Relaxed surfaces of Mg2CuGaS4 (Pmn21)

Miller indices refer to the conventional cell with roughly a = 7.7 Å, b = 6.7 Å, c = 6.3 Å. A slab's termination, or an adsorbate's site, needn't be the most stable one. Unless it was free, the lattice is the bulk crystal's, which may come from another functional.

A (110) slab (6 Cu, 6 Ga, 12 Mg and 24 S atoms), relaxed in r2SCAN+rVV10:
48
Lattice="6.3273 0 0 0 10.2196 0 0 0 28.6218" pbc="T T F"
S 0.875 2.366 7.13
S 3.855 10.049 7.553
Cu 2.964 1.883 7.759
Mg 6.1 0.475 8.005
S 0.693 5.852 8.316
S 4.09 3.62 8.702
Ga 0.097 3.703 8.748
Mg 3.027 5.755 8.699
Ga 3.196 9.495 9.62
S 0.913 9.508 9.751
Mg 0.02 7.303 10.143
S 3.906 7.371 10.206
S 0.734 2.922 10.845
Mg 3.188 2.869 10.866
S 4.052 0.645 11.249
Cu 0.033 0.735 11.329
Cu 3.171 6.557 12.267
S 0.871 6.65 12.323
Mg 0.013 4.406 12.646
S 3.89 4.379 12.669
S 0.727 10.177 13.431
Mg 3.176 10.193 13.408
S 4.064 7.987 13.85
Ga 0.016 8.047 13.904
Ga 3.18 3.622 14.718
S 0.901 3.681 14.772
Mg 0.013 1.476 15.214
S 3.891 1.492 15.19
S 0.727 7.289 15.953
Mg 3.176 7.262 15.976
S 4.034 5.019 16.299
Cu 0.007 5.112 16.355
Cu 3.196 0.715 17.292
S 0.889 0.804 17.373
S 3.898 8.747 17.776
Mg 0.024 8.8 17.755
S 0.742 4.297 18.416
Mg 3.183 4.366 18.479
S 4.076 2.161 18.871
Ga 0.033 2.174 19.001
Mg 6.191 5.914 19.923
S 0.926 8.049 19.92
Ga 3.261 7.965 19.874
S 3.857 5.817 20.306
Mg 2.937 0.974 20.616
Cu 6.128 9.786 20.863
S 0.691 1.62 21.069
S 4.039 9.303 21.492

A (010) slab (4 Cu, 4 Ga, 8 Mg and 16 S atoms), relaxed in r2SCAN+rVV10:
32
Lattice="6.3273 0 0 0 7.73 0 0 0 25.7281" pbc="T T F"
S 3.918 0 6.959
S 4.048 3.865 7.168
Cu 5.931 0 7.843
Ga 6.099 3.865 7.856
Mg 3.262 1.825 8.255
Mg 3.262 5.905 8.255
S 0.746 1.916 8.356
S 0.746 5.814 8.356
Mg 0.034 1.914 10.741
S 3.914 1.92 10.663
Mg 0.034 5.816 10.741
S 3.914 5.81 10.663
Ga 3.237 0 11.714
Cu 3.209 3.865 11.736
S 0.954 0 11.859
S 0.908 3.865 11.886
S 4.072 0 13.842
S 4.118 3.865 13.869
Cu 0.046 0 13.992
Ga 0.073 3.865 14.014
Mg 3.197 1.951 14.987
Mg 3.197 5.779 14.987
S 0.75 1.945 15.065
S 0.75 5.785 15.065
S 3.909 1.949 17.372
S 3.909 5.781 17.372
Mg 0.098 2.04 17.473
Mg 0.098 5.69 17.473
Ga 2.935 0 17.872
Cu 2.767 3.865 17.885
S 0.884 0 18.56
S 0.754 3.865 18.769

A (100) slab (4 Cu, 4 Ga, 8 Mg and 16 S atoms), relaxed in r2SCAN+rVV10 with the first 16 atoms held:
32
Lattice="6.3273 0 0 0 6.6848 0 0 0 27.865" pbc="T T F"
S 4.045 1.042 11.025
Ga 6.325 1.127 11.025
Cu 3.158 5.587 11.025
S 0.856 5.704 11.025
S 0.707 2.171 12.94
Mg 6.318 4.512 12.949
Mg 3.155 2.173 12.966
S 3.871 4.513 12.975
S 4.02 0.981 14.89
Cu 6.322 1.098 14.89
S 0.882 5.643 14.89
Ga 3.161 5.558 14.89
S 0.707 2.171 16.84
Mg 3.155 2.173 16.814
S 3.871 4.513 16.805
Mg 6.318 4.512 16.831
S 0.897 5.508 6.983
S 4.047 0.964 7.064
Ga 2.953 5.851 7.632
Cu 6.174 0.661 7.695
Mg 3.214 2.145 9.005
Mg 0.046 4.531 9.02
S 0.749 2.17 9.136
S 3.916 4.476 9.13
S 4.009 1.045 18.789
Ga 6.302 1.136 18.764
Cu 3.216 5.471 18.837
S 0.851 5.707 18.782
Mg 2.989 2.605 20.33
Mg 6.012 4.367 20.41
S 0.652 2.168 20.672
S 3.769 4.715 20.928

A (120) slab (8 Cu, 8 Ga, 16 Mg and 32 S atoms), relaxed in r2SCAN+rVV10:
64
Lattice="6.3273 0 0 0 16.8434 0 0 0 26.2131" pbc="T T F"
S 4.03 1.275 7.105
S 0.653 3.51 7.435
Ga 6.091 1.526 7.805
Mg 2.982 3.249 7.911
S 3.876 7.838 7.886
S 0.945 10.414 8.29
S 3.971 14.457 8.383
Mg 6.086 8.401 8.566
Cu 3.038 9.754 8.739
Mg 3.254 16.595 8.915
S 0.73 16.775 8.987
Cu 5.96 14.766 9.263
Mg 0.009 4.512 9.633
S 3.907 4.516 9.66
Ga 3.205 6.752 9.715
S 0.923 6.702 9.829
S 4.147 11.063 10.214
Ga 0.122 11.163 10.232
Mg 3.272 13.336 10.324
S 0.799 13.335 10.547
S 3.881 0.857 11.072
Mg 0.004 0.886 11.188
Cu 3.176 3.057 11.334
S 0.871 3.142 11.449
S 4.072 7.518 11.681
Cu 0.052 7.566 11.807
S 0.784 9.782 11.994
Mg 3.23 9.779 12.047
S 3.899 14.188 12.621
Mg 0.022 14.17 12.693
Ga 3.205 16.347 12.82
S 0.923 16.414 12.958
S 4.087 3.977 13.255
Ga 0.042 4.044 13.393
Mg 3.185 6.221 13.521
S 0.736 6.203 13.592
Mg 0.066 10.612 14.166
S 3.948 10.609 14.219
Cu 3.216 12.825 14.406
S 0.908 12.873 14.532
S 4.034 0.405 14.764
Cu 0.013 0.491 14.879
Mg 3.168 2.661 15.025
S 0.717 2.691 15.141
S 3.963 7.056 15.666
Mg 0.109 7.055 15.889
Ga 3.286 9.228 15.981
S 0.984 9.328 15.999
S 4.086 13.689 16.384
Ga 0.041 13.639 16.498
S 0.743 15.875 16.553
Mg 3.172 15.879 16.58
Cu 2.796 5.625 16.95
S 3.894 3.616 17.226
Mg 0.091 3.796 17.298
Cu 6.201 10.637 17.474
Mg 2.922 11.99 17.647
S 0.808 5.934 17.83
S 4.109 9.977 17.923
Mg 6.145 0.298 18.302
S 0.712 12.553 18.327
Ga 2.927 2.022 18.408
S 3.816 0.038 18.778
S 0.866 2.273 19.108
